Relaxed structures: PtGe2 on InP(110)

The contact is strained to fit the semiconductor's face, in one or more orientations, and the learned potential PET-MAD chose the terminations. DFT then relaxed each cell, with the semiconductor's middle held.

A periodic cell with two interfaces (Ge36In42P42Pt18), relaxed in r2SCAN:
138
Lattice="0 5.9036 0 -12.5235 0 0 -0.0026 2.937 42.4606" pbc="T T T"
P -10.436 1.476 1.044
P -6.262 1.476 1.044
P -2.087 1.476 1.044
In -8.349 5.904 1.044
In -4.174 5.904 1.044
In 0 5.904 1.044
In -10.436 2.952 3.131
In -6.262 2.952 3.131
In -2.087 2.952 3.131
P -8.349 4.428 3.131
P -4.175 4.428 3.131
P 0 4.428 3.131
P -10.436 1.476 5.218
P -6.262 1.476 5.218
P -2.087 1.476 5.218
In -8.349 5.904 5.218
In -4.175 5.904 5.218
In 0 5.904 5.218
In -6.265 2.938 7.318
In -2.095 2.949 7.308
In -10.436 2.977 7.29
P -8.337 4.435 7.308
P -4.184 4.423 7.313
P -0.012 4.432 7.301
P -10.431 1.473 9.347
P -6.255 1.491 9.438
P -2.115 1.47 9.397
In -12.518 5.921 9.382
In -8.355 5.909 9.398
In -4.188 5.894 9.402
P -12.501 4.348 11.384
In -10.457 2.799 11.524
In -2.101 2.982 11.461
In -6.242 3.057 11.476
P -8.398 4.388 11.451
P -4.165 4.579 11.597
P -10.489 1.073 13.472
P -1.768 1.696 13.648
In -0.205 5.481 13.645
P -6.517 1.78 13.721
In -8.156 5.61 13.692
In -4.002 6.226 13.711
Ge -11.172 2.248 15.378
Pt -1.026 3.261 15.365
Pt -7.321 3.36 15.426
Ge -3.33 4.289 15.434
Ge -4.996 2.455 15.585
Ge -9.642 4.214 15.749
Ge -0.271 5.274 16.714
Ge -1.849 1.347 16.807
Ge -6.526 5.331 16.781
Pt -4.226 6.357 16.849
Ge -8.17 1.361 16.871
Pt -10.481 6.259 16.998
Ge -3.396 4.289 18.151
Ge -11.279 2.313 18.325
Pt -7.352 3.324 18.299
Pt -1.057 3.308 18.28
Ge -4.993 2.341 18.372
Ge -9.707 4.274 18.447
Ge -6.549 5.286 19.725
Ge -0.298 5.274 19.717
Ge -1.861 7.26 19.733
Pt -10.476 6.264 19.844
Pt -4.204 6.255 19.79
Ge -8.126 7.262 19.775
Ge -3.408 4.29 21.148
Ge -4.997 2.327 21.203
Pt -7.335 3.315 21.245
Pt -1.072 3.316 21.22
Ge -11.258 2.327 21.261
Ge -9.67 4.291 21.316
Pt -4.21 6.264 22.619
Ge -6.555 5.273 22.746
Ge -0.282 5.286 22.739
Pt -10.461 6.255 22.674
Ge -8.117 7.26 22.732
Ge -1.859 7.261 22.689
Ge -3.432 4.273 24.013
Ge -11.242 2.339 24.094
Ge -5.003 2.312 24.14
Pt -7.305 3.306 24.183
Pt -1.077 3.323 24.163
Ge -9.644 4.287 24.309
Pt -4.201 6.256 25.464
Pt -10.469 6.353 25.616
Ge -1.89 7.262 25.591
Ge -6.512 5.27 25.747
Ge -0.246 5.329 25.681
Ge -8.091 7.247 25.657
Ge -3.361 4.211 26.711
Ge -11.237 2.455 26.875
Pt -1.04 3.357 27.035
Ge -9.569 4.285 27.025
Ge -4.89 2.245 27.085
Pt -7.266 3.258 27.098
In -10.244 6.225 28.746
P -0.237 7.682 28.739
In -6.445 5.475 28.817
In -1.873 5.606 28.768
P -8.007 7.594 28.814
P -4.207 6.971 28.989
In -4.177 2.792 30.938
P -10.408 4.574 30.859
In -8.344 2.976 31
In -12.486 3.051 30.985
P -2.118 4.383 31.008
P -6.221 4.341 31.078
P -12.504 7.385 33.021
In -10.437 5.884 33.057
In -6.244 5.913 33.08
In -2.081 5.9 33.063
P -8.364 7.365 33.062
P -4.156 7.367 33.114
In -12.52 2.926 35.143
P -10.44 4.412 35.146
In -8.351 2.937 35.153
In -4.168 2.965 35.172
P -6.268 4.42 35.16
P -2.068 4.423 35.152
In -10.439 5.889 37.243
In -6.264 5.889 37.243
In -2.09 5.889 37.243
P -8.352 7.365 37.243
P -4.177 7.365 37.243
P -0.003 7.365 37.243
In -8.352 2.937 39.33
In -4.177 2.937 39.33
In -0.003 2.937 39.33
P -10.439 4.413 39.33
P -6.264 4.413 39.33
P -2.09 4.413 39.33
In -10.439 5.889 41.417
In -6.264 5.889 41.417
In -2.09 5.889 41.417
P -8.352 7.365 41.417
P -4.177 7.365 41.417
P -0.003 7.365 41.417

A periodic cell with two interfaces (Ge46In36P36Pt26), relaxed in r2SCAN:
144
Lattice="0 5.9036 0 -12.5235 0 0 0.493 0.0255 43.2597" pbc="T T T"
P -10.436 1.476 1.044
P -6.262 1.476 1.044
P -2.087 1.476 1.044
In -8.349 5.904 1.044
In -4.175 5.904 1.044
In 0 5.904 1.044
In -10.436 2.952 3.131
In -6.262 2.952 3.131
In -2.087 2.952 3.131
P -8.349 4.428 3.131
P -4.174 4.428 3.131
P 0 4.428 3.131
P -10.436 1.476 5.218
P -6.262 1.476 5.218
P -2.087 1.476 5.218
In -8.349 5.904 5.218
In -4.175 5.904 5.218
In 0 5.904 5.218
In -10.426 2.957 7.303
In -6.266 2.97 7.307
In -2.105 2.956 7.305
P -8.348 4.436 7.304
P -4.183 4.436 7.305
P -0.004 4.412 7.277
In -0.006 0.037 9.314
P -10.412 1.476 9.38
P -6.27 1.513 9.42
P -2.125 1.476 9.384
In -8.324 5.902 9.395
In -4.217 5.904 9.394
P 0 4.41 11.324
P -8.194 4.406 11.495
P -4.355 4.41 11.491
In -10.517 2.705 11.639
In -2.009 2.716 11.637
In -6.284 2.425 11.843
Pt -6.267 5.211 12.991
Ge 0.008 5.657 13.324
Ge -3.47 5.387 13.436
Ge -9.044 5.379 13.456
Pt -10.635 1.357 13.95
Pt -1.87 1.364 13.947
Pt -7.593 1.411 14.234
Pt -4.923 1.405 14.213
Ge 0.012 3.202 14.595
Ge -9.32 3.277 14.831
Ge -3.204 3.279 14.793
Ge -6.264 3.511 14.91
Ge -1.555 0.348 16.223
Ge -10.94 0.36 16.232
Ge -7.86 0.416 16.532
Ge -4.679 0.385 16.507
Pt 0.027 4.314 16.977
Pt -3.047 4.363 17.042
Pt -9.448 4.361 17.097
Pt -6.292 4.45 17.272
Ge -10.985 2.407 17.747
Ge -1.523 2.425 17.718
Ge -4.635 2.569 17.88
Ge -7.886 2.543 17.968
Ge -2.982 5.395 19.325
Ge -0.008 5.38 19.289
Ge -9.532 5.414 19.387
Ge -6.257 5.722 19.528
Pt -11.094 1.432 20.089
Pt -4.359 1.434 20.088
Pt -1.451 1.449 20.076
Pt -8.135 1.452 20.233
Ge -6.207 3.022 20.827
Ge -2.988 3.397 20.841
Ge -0.034 3.417 20.816
Ge -9.609 3.386 20.878
Ge -7.904 0.072 22.422
Ge -11.123 0.448 22.408
Ge -4.502 0.436 22.371
Ge -1.553 0.467 22.433
Pt -5.975 4.406 23.014
Pt -9.751 4.389 23.16
Pt -3.016 4.386 23.159
Pt -0.136 4.404 23.173
Ge -7.853 2.776 23.722
Ge -11.13 2.447 23.923
Ge -4.579 2.465 23.861
Ge -1.578 2.431 23.958
Ge -6.224 5.502 25.279
Ge -9.476 5.53 25.367
Ge -3.126 5.367 25.501
Ge -0.065 5.385 25.531
Pt -7.818 1.507 25.977
Pt -11.063 1.42 26.207
Pt -4.664 1.419 26.152
Pt -1.614 1.371 26.273
Ge -9.431 3.346 26.743
Ge -6.25 3.378 26.718
Ge -3.172 3.322 27.02
Ge -0.031 3.31 27.028
Ge -7.847 0.573 28.341
Ge -4.791 0.339 28.42
Ge -10.907 0.341 28.458
Ge -1.6 0.264 28.656
Pt -9.188 4.371 29.037
Pt -6.518 4.376 29.016
Pt -3.477 4.323 29.302
Pt 0.282 4.33 29.305
Ge -10.642 2.45 29.815
Ge -5.068 2.442 29.797
Ge -1.597 2.72 29.928
Pt -7.844 2.275 30.261
In -7.831 5.395 31.408
In -12.106 5.685 31.614
In -3.596 5.674 31.612
P -9.759 1.478 31.762
P -5.919 1.473 31.759
P -1.59 1.477 31.93
P -7.845 4.486 33.834
In -9.899 2.973 33.861
In -5.792 2.97 33.86
In -1.586 3.009 33.94
P -11.991 4.449 33.872
P -3.703 4.449 33.876
In -7.851 0.04 35.949
In -12.012 0.028 35.952
In -3.69 0.028 35.953
P -9.933 1.508 35.953
P -5.769 1.508 35.954
P -1.589 1.484 35.982
In -9.943 2.977 38.042
In -5.769 2.977 38.042
In -1.594 2.977 38.042
P -12.03 4.453 38.042
P -7.856 4.453 38.042
P -3.681 4.453 38.042
In -12.03 0.026 40.129
In -7.856 0.026 40.129
In -3.681 0.026 40.129
P -9.943 1.501 40.129
P -5.769 1.501 40.129
P -1.594 1.501 40.129
In -9.943 2.977 42.216
In -5.769 2.977 42.216
In -1.594 2.977 42.216
P -12.03 4.453 42.216
P -7.856 4.453 42.216
P -3.681 4.453 42.216

A periodic cell with two interfaces (Ge26In24P24Pt16), relaxed in r2SCAN:
90
Lattice="0 5.9036 0 -8.349 0 0 3.9756 -0.0088 39.5066" pbc="T T T"
In -4.174 0 1.044
In 0 0 1.044
P -6.262 1.476 1.044
P -2.087 1.476 1.044
In -6.262 2.952 3.131
In -2.087 2.952 3.131
P -4.175 4.428 3.131
P 0 4.428 3.131
In -4.174 0 5.218
In 0 0 5.218
P -6.262 1.476 5.218
P -2.087 1.476 5.218
In -6.266 3.073 7.234
P -4.099 4.395 7.269
P -0.07 4.41 7.291
In -2.071 2.824 7.391
P -6.311 1.456 9.152
In -4.2 0.053 9.269
In 0.009 5.866 9.372
P -2.079 1.497 9.64
P -5.087 4.607 11.27
In -5.952 2.097 11.575
P 1.073 4.855 11.576
In -1.928 3.022 11.987
Ge -2.026 0.291 12.928
Pt 0.46 3.287 13.255
Pt -3.905 4.708 13.347
Pt 0.37 0.309 13.402
Pt -3.968 1.763 13.48
Ge -5.709 0.263 14.365
Ge -5.691 3.286 14.411
Ge -0.269 1.868 15.269
Ge -0.297 4.691 15.326
Ge -2.762 4.691 15.613
Ge -2.722 1.813 15.67
Ge -5.738 0.291 16.82
Ge -5.737 3.268 16.843
Pt -3.397 0.301 17.594
Pt 0.743 1.791 17.61
Pt -3.406 3.264 17.649
Pt 0.735 4.733 17.636
Ge -1.102 0.304 18.497
Ge -1.099 3.26 18.541
Ge -4.086 1.769 19.586
Ge -4.078 4.747 19.597
Ge 1.795 1.794 19.9
Ge 1.802 4.721 19.911
Ge -1.185 0.308 20.955
Ge -1.182 3.256 20.999
Pt 1.121 0.311 21.848
Pt -3.019 1.781 21.861
Pt 1.113 3.253 21.904
Pt -3.027 4.742 21.887
Ge -4.896 0.316 22.655
Ge -4.896 3.243 22.677
Ge 0.435 4.763 23.828
Ge 0.474 1.738 23.886
Ge -1.991 1.737 24.174
Ge -2.019 4.817 24.231
Ge -4.947 0.335 25.088
Ge -4.929 3.211 25.133
Pt 1.682 4.713 26.02
Pt -2.661 3.258 26.099
Pt -2.749 0.334 26.245
Pt 1.614 1.754 26.155
Ge -0.261 3.243 26.568
In -0.361 0.066 27.514
P -3.362 1.901 27.927
In -4.683 5.044 27.926
P 2.798 1.651 28.232
P -0.21 4.443 29.864
In -2.297 2.908 30.134
In 1.911 2.998 30.235
P -4.326 4.402 30.351
In -0.216 5.768 32.114
P 1.812 1.436 32.236
P -2.218 1.451 32.213
In -4.371 0.112 32.272
In -2.286 2.943 34.288
In 1.888 2.943 34.288
P -4.373 4.419 34.288
P -0.199 4.419 34.288
P -2.286 1.467 36.376
P 1.888 1.467 36.376
In -4.373 5.895 36.376
In -0.199 5.895 36.376
In -2.286 2.943 38.463
In 1.888 2.943 38.463
P -4.373 4.419 38.463
P -0.199 4.419 38.463

A periodic cell with two interfaces (Ge23In26P26Pt14), relaxed in r2SCAN:
89
Lattice="0 5.9036 0 -8.349 0 0 2.7401 2.8508 39.9848" pbc="T T T"
P -6.262 1.476 1.044
P -2.087 1.476 1.044
In -4.175 5.904 1.044
In 0 5.904 1.044
In -6.262 2.952 3.131
In -2.087 2.952 3.131
P -4.174 4.428 3.131
P 0 4.428 3.131
P -6.262 1.476 5.218
P -2.087 1.476 5.218
In -4.174 5.904 5.218
In 0 5.904 5.218
In -6.25 2.971 7.284
In -2.108 2.972 7.284
P -0.004 4.423 7.299
P -4.179 4.459 7.338
In -0.007 5.946 9.348
P -6.264 1.482 9.354
P -2.1 1.481 9.354
In -4.182 5.925 9.459
In -6.354 2.982 11.399
In -2.015 2.976 11.401
P -0.011 4.511 11.433
P -4.184 4.361 11.511
P -6.518 1.523 13.493
P -1.848 1.524 13.506
Pt -4.185 1.481 13.692
In -0.006 5.534 13.792
In -4.147 4.812 14.083
Ge -6.948 2.444 15.593
Ge -1.417 2.432 15.612
Ge -4.194 2.263 15.962
Pt -0.011 4.403 16.264
Pt -5.578 4.309 16.479
Pt -2.804 4.29 16.475
Ge -6.964 6.374 17.161
Ge -1.409 6.36 17.179
Ge -4.18 6.212 17.426
Ge -0.019 3.437 18.681
Ge -5.572 3.407 18.858
Ge -2.778 3.397 18.853
Pt -6.979 1.428 19.518
Pt -1.392 1.401 19.539
Pt -4.183 7.288 19.646
Ge -5.606 5.35 20.407
Ge -2.775 5.339 20.432
Ge -0.005 5.312 20.362
Ge 1.408 2.414 21.845
Ge -1.401 2.326 21.895
Ge -4.237 2.405 21.931
Pt -2.799 4.303 22.727
Pt -0.023 4.306 22.693
Pt -5.585 4.453 22.753
Ge 1.33 6.391 23.448
Ge -4.163 6.37 23.498
Ge -1.413 6.313 23.58
Ge -0.058 3.307 25.018
Ge -2.773 3.308 25.052
Ge -5.592 3.581 25.158
Pt -4.271 7.314 25.791
Pt 1.439 7.315 25.765
Pt -1.415 7.165 25.974
Ge -3.014 5.293 26.547
Ge 0.181 5.289 26.523
Pt -5.6 5.186 27.16
In -5.623 2.372 28.173
In -1.432 2.551 28.309
P -3.609 4.275 28.566
P 0.74 4.28 28.558
In -3.529 5.81 30.616
In 0.667 5.809 30.615
P -5.606 7.301 30.577
P -1.431 7.272 30.597
In -5.607 2.862 32.673
In -1.432 2.853 32.675
P -3.519 4.324 32.691
P 0.654 4.324 32.69
In -3.522 5.803 34.767
In 0.653 5.803 34.767
P -5.609 7.278 34.767
P -1.434 7.278 34.767
In -5.609 2.851 36.854
In -1.434 2.851 36.854
P -3.522 4.327 36.854
P 0.653 4.327 36.854
In -3.522 5.803 38.941
In 0.653 5.803 38.941
P -5.609 7.278 38.941
P -1.434 7.278 38.941
